Relaxed structures from a DFT study of the gas-phase insertion HfI4 + SiCl2 → Hf(SiCl2I)I3

They can include metastable forms and fragments. Learned potentials proposed many of the starting structures.

A free molecule (2 Cl, 1 Hf, 4 I and 1 Si atoms, singlet), relaxed in ωB97X-D3(BJ):
8
pbc="F F F"
Hf -0.693 -0.287 0.961
Cl 0.389 -0.084 -3.124
Si 0.652 0.538 -1.199
Cl 2.146 1.928 -1.255
I 1.69 -1.515 0.045
I -2.889 -0.668 -0.456
I -0.759 -2.034 2.991
I -0.537 2.121 2.037

The reactants' complex (2 Cl, 1 Hf, 4 I and 1 Si atoms, singlet), relaxed in ωB97X-D3(BJ):
8
pbc="F F F"
Hf 0.104 -0.659 -0.819
I -0.833 -2.467 0.853
I -1.254 -0.634 -3.101
I 1.866 1.249 0.262
I 2.277 -1.909 -1.736
Cl -0.356 0.934 3.046
Si -0.262 2.33 1.503
Cl -1.542 1.156 -0.008
